Relaxed point defects in Nb2SiCoFe2 (Cmcm)

Each is one defect in a periodic cell, named by the atoms that it adds and removes. Nearby atoms may have rearranged, and its site needn't be the most stable one. Unless it was free, the lattice is the bulk crystal's, which may come from another functional.

One Nb vacancy (Co8Fe16Nb15Si8, net moment 1.4 μB), relaxed in r2SCAN:
47
Lattice="4.8225 0 -7.9977 4.8225 0 7.9977 -4.8225 -8.3262 0" pbc="T T T"
Fe 1.232 -7.593 -6.001
Co 2.417 -5.549 -5.997
Fe 3.647 -3.439 -5.997
Co 4.823 -1.393 -5.981
Nb 0 -5.532 -4.636
Nb 2.411 -1.376 -4.481
Si 2.415 -4.156 -4.002
Si 4.823 -0.013 -3.984
Nb 2.39 -6.943 -3.492
Nb 4.823 -2.789 -3.468
Co 0 -6.936 -1.98
Fe -1.18 -4.894 -2.012
Fe 1.18 -4.894 -2.012
Fe 3.641 -4.895 -1.995
Co 2.405 -2.774 -2.004
Fe 1.229 -0.728 -1.995
Fe 3.584 -0.725 -1.961
Fe 6.061 -0.725 -1.961
Nb 0 -2.796 -0.495
Nb -2.549 -6.874 -0.42
Nb 2.549 -6.874 -0.42
Nb 4.823 -2.942 -0.426
Si -2.388 -4.153 -0.001
Si 2.388 -4.153 -0.001
Si 0 -0.05 0.016
Si 4.823 -0.002 0.006
Nb 0 -5.544 0.477
Nb 2.421 -1.376 0.475
Nb 7.224 -1.376 0.475
Fe -1.223 -7.607 2.005
Fe 1.223 -7.607 2.005
Fe 3.591 -7.593 1.997
Co 2.406 -5.549 2.001
Fe 3.639 -3.458 1.983
Fe 6.006 -3.458 1.983
Fe 1.175 -3.439 2.001
Co 4.823 -1.393 2.004
Nb 0 -5.542 3.505
Nb 2.411 -1.376 3.517
Si 2.408 -4.156 3.996
Si 4.823 -0.009 4.006
Nb 2.432 -6.943 4.506
Nb 4.823 -2.807 4.469
Co 0 -6.936 6.002
Fe 1.181 -4.895 6.002
Co 2.417 -2.774 5.994
Fe 3.594 -0.728 6.003

One Fe vacancy (Co8Fe15Nb16Si8, net moment 3.3 μB), relaxed in r2SCAN:
47
Lattice="4.8225 0 -7.9977 4.8225 0 7.9977 -4.8225 -8.3262 0" pbc="T T T"
Co 2.35 -5.581 -5.998
Fe 3.645 -3.429 -5.998
Co 4.823 -1.375 -5.998
Nb 0.01 -5.526 -4.494
Nb 2.42 -1.365 -4.486
Si 0.051 -8.308 -4.038
Si 2.417 -4.165 -4.005
Nb 2.416 -6.943 -3.553
Nb 4.822 -2.78 -3.517
Co 0.003 -6.941 -1.993
Fe -1.178 -4.892 -1.997
Fe 1.182 -4.884 -1.996
Fe 3.644 -4.892 -2.001
Co 2.417 -2.771 -1.995
Fe 1.236 -0.724 -2.004
Fe 3.603 -0.719 -2.013
Fe 6.058 -0.724 -1.995
Nb 2.414 -6.956 -0.506
Nb -0.001 -2.78 -0.482
Nb 4.826 -2.789 -0.488
Nb -2.407 -6.943 -0.446
Si -4.771 -8.308 0.039
Si -0.01 -8.317 0.011
Si -2.405 -4.165 0.006
Si 2.416 -4.169 0.004
Nb 0.008 -5.534 0.501
Nb 4.832 -5.526 0.496
Nb 2.42 -1.392 0.49
Nb 7.243 -1.365 0.488
Fe -1.337 -7.609 1.999
Fe 1.24 -7.605 1.999
Fe 3.629 -7.598 1.999
Co 2.42 -5.555 1.999
Fe 1.184 -3.442 1.999
Fe 3.644 -3.439 1.999
Fe 6.006 -3.428 1.999
Co 4.815 -1.373 1.999
Nb 0.008 -5.534 3.497
Nb 2.42 -1.392 3.509
Si -0.01 -8.317 3.988
Si 2.416 -4.169 3.995
Nb 2.414 -6.956 4.505
Nb 4.826 -2.789 4.487
Co 0.003 -6.941 5.992
Fe 1.182 -4.884 5.995
Co 2.417 -2.771 5.994
Fe 3.603 -0.719 6.011

One Co vacancy (Co7Fe16Nb16Si8, net moment 2.5 μB), relaxed in r2SCAN:
47
Lattice="4.8225 0 -7.9977 4.8225 0 7.9977 -4.8225 -8.3262 0" pbc="T T T"
Si 2.404 -4.171 -7.986
Fe 1.232 -7.601 -5.998
Co 2.426 -5.565 -5.998
Fe 3.635 -3.441 -5.998
Co 4.823 -1.388 -5.998
Nb 0 -5.528 -4.505
Nb 2.435 -1.386 -4.483
Si 0 -8.317 -4.005
Si 2.404 -4.171 -4.011
Nb 2.404 -6.95 -3.511
Nb 4.823 -2.79 -3.489
Co 0 -6.943 -1.991
Fe -1.18 -4.885 -2.002
Fe 1.18 -4.885 -2.002
Fe 3.643 -4.885 -1.997
Co 2.411 -2.776 -1.999
Fe 1.23 -0.723 -1.993
Fe 3.593 -0.723 -2.006
Fe 6.052 -0.723 -2.006
Nb -2.418 -6.95 -0.488
Nb 2.418 -6.95 -0.488
Nb 0 -2.79 -0.51
Nb 4.823 -2.78 -0.464
Si 4.823 -8.317 0.006
Si 2.419 -4.171 0.012
Si 4.823 -0.023 0.011
Nb 0 -5.558 0.493
Nb 4.823 -5.528 0.507
Nb 2.387 -1.386 0.484
Nb 7.258 -1.386 0.484
Fe -1.217 -7.675 1.999
Fe 1.217 -7.675 1.999
Fe 3.591 -7.601 1.999
Co 2.397 -5.565 1.999
Fe 1.187 -3.441 1.999
Fe 3.65 -3.346 1.999
Fe 5.996 -3.346 1.999
Nb 0 -5.558 3.506
Nb 2.387 -1.386 3.515
Si 2.419 -4.171 3.987
Si 4.823 -0.023 3.988
Nb 2.418 -6.95 4.487
Nb 4.823 -2.78 4.463
Co 0 -6.943 5.99
Fe 1.18 -4.885 6.001
Co 2.411 -2.776 5.998
Fe 3.593 -0.723 6.005

One Si vacancy (Co8Fe16Nb16Si7), relaxed in r2SCAN:
47
Lattice="4.8225 0 -7.9977 4.8225 0 7.9977 -4.8225 -8.3262 0" pbc="T T T"
Fe 1.21 -7.628 -6.082
Co 4.823 -1.384 -6.055
Co 2.403 -5.56 -6
Fe 3.639 -3.442 -5.993
Nb 0 -5.547 -4.5
Nb 2.415 -1.374 -4.482
Si 0 -8.323 -4.027
Si 2.406 -4.163 -3.999
Nb 2.415 -6.952 -3.516
Nb 4.823 -2.791 -3.516
Co 0 -6.941 -2.003
Fe -1.178 -4.885 -1.998
Fe 1.178 -4.885 -1.998
Fe 3.639 -4.884 -2.005
Co 2.404 -2.765 -1.998
Fe 3.585 -0.722 -2.008
Fe 6.06 -0.722 -2.008
Fe 1.21 -0.698 -1.916
Nb -2.404 -6.947 -0.49
Nb 2.404 -6.947 -0.49
Nb 0 -2.778 -0.467
Nb 4.823 -2.791 -0.494
Si -2.411 -4.163 0
Si 2.411 -4.163 0
Si 4.823 0 0
Nb 0 -5.535 0.494
Nb 4.823 -5.547 0.467
Nb 2.418 -1.378 0.49
Nb 7.227 -1.378 0.49
Fe 3.612 -7.628 1.916
Fe -1.238 -7.604 2.008
Fe 1.238 -7.604 2.008
Co 2.419 -5.56 1.997
Fe 1.183 -3.442 2.005
Fe 3.645 -3.441 1.998
Fe 6 -3.441 1.998
Co 4.823 -1.385 2.004
Nb 0 -5.535 3.515
Nb 2.408 -1.374 3.516
Si 2.417 -4.163 3.999
Si 4.823 -0.003 4.028
Nb 2.408 -6.952 4.482
Nb 4.823 -2.779 4.5
Fe 1.183 -4.884 5.993
Co 2.419 -2.765 6
Co 0 -6.942 6.055
Fe 3.612 -0.698 6.082
